Relaxed structures: Fm-3m TiC(100) on P63/mmc Ti2AlC(0001)

7 cells of TiC(100) on 8 of Ti2AlC(0001), with [011] along [11-20]; the film is strained by −0.2% and −1.2% in the plane and +0.5% along its normal. The learned potential PET-MAD placed the film on the substrate, for up to three pairs of terminations. DFT then relaxed up to 6 Å on each side of the interface, with the rest of the substrate held and the rest of the film rigid, and the same atoms of each slab alone.

The strained slab of Fm-3m TiC(100) alone (42 C and 42 Ti atoms), relaxed in r2SCAN+rVV10:
84
Lattice="3.052 0 0 0 21.1449 0 0 0 24" pbc="T T F"
C 1.523 0.906 6.55
C 1.523 3.927 6.55
C 1.523 6.948 6.55
C 1.523 9.969 6.55
C 1.523 12.989 6.55
C 1.523 16.01 6.55
C 1.523 19.03 6.55
Ti 3.049 2.417 6.655
Ti 3.049 5.438 6.655
Ti 3.049 8.458 6.655
Ti 3.049 11.479 6.655
Ti 3.049 14.5 6.655
Ti 3.049 17.52 6.655
Ti 3.049 20.541 6.655
C 3.049 2.417 8.737
C 3.049 5.438 8.737
C 3.049 8.458 8.736
C 3.049 11.479 8.736
C 3.049 14.5 8.736
C 3.049 17.52 8.736
C 3.049 20.541 8.736
Ti 1.523 0.907 8.77
Ti 1.523 3.927 8.77
Ti 1.523 6.948 8.77
Ti 1.523 9.969 8.77
Ti 1.523 12.989 8.77
Ti 1.523 16.01 8.77
Ti 1.523 19.031 8.77
C 1.523 0.906 10.905
Ti 3.049 2.417 10.922
C 1.523 3.927 10.905
Ti 3.049 5.438 10.922
C 1.523 6.948 10.905
Ti 3.049 8.458 10.922
C 1.523 9.969 10.905
Ti 3.049 11.479 10.922
C 1.523 12.989 10.905
Ti 3.049 14.5 10.922
C 1.523 16.01 10.905
Ti 3.049 17.52 10.922
C 1.523 19.03 10.905
Ti 3.049 20.541 10.922
Ti 1.523 0.908 13.082
C 3.05 2.415 13.09
Ti 1.523 3.928 13.082
C 3.05 5.436 13.09
Ti 1.523 6.949 13.082
C 3.05 8.456 13.09
Ti 1.523 9.97 13.082
C 3.05 11.477 13.09
Ti 1.523 12.99 13.082
C 3.05 14.498 13.09
Ti 1.523 16.011 13.082
C 3.05 17.518 13.09
Ti 1.523 19.032 13.082
C 3.05 20.539 13.09
Ti 3.049 2.418 15.233
Ti 3.049 5.438 15.233
Ti 3.049 8.459 15.233
Ti 3.049 11.48 15.233
Ti 3.049 14.501 15.233
Ti 3.049 17.521 15.233
Ti 3.049 20.542 15.233
C 1.522 0.905 15.251
C 1.522 3.926 15.251
C 1.522 6.946 15.251
C 1.522 9.967 15.251
C 1.522 12.988 15.251
C 1.522 16.008 15.251
C 1.522 19.029 15.251
Ti 1.523 0.906 17.33
Ti 1.523 3.927 17.33
Ti 1.523 6.948 17.33
Ti 1.523 9.968 17.33
Ti 1.523 12.989 17.33
Ti 1.523 16.01 17.33
Ti 1.523 19.03 17.33
C 3.049 2.416 17.434
C 3.049 5.437 17.434
C 3.049 8.457 17.434
C 3.049 11.478 17.434
C 3.049 14.499 17.434
C 3.049 17.52 17.434
C 3.049 20.54 17.434
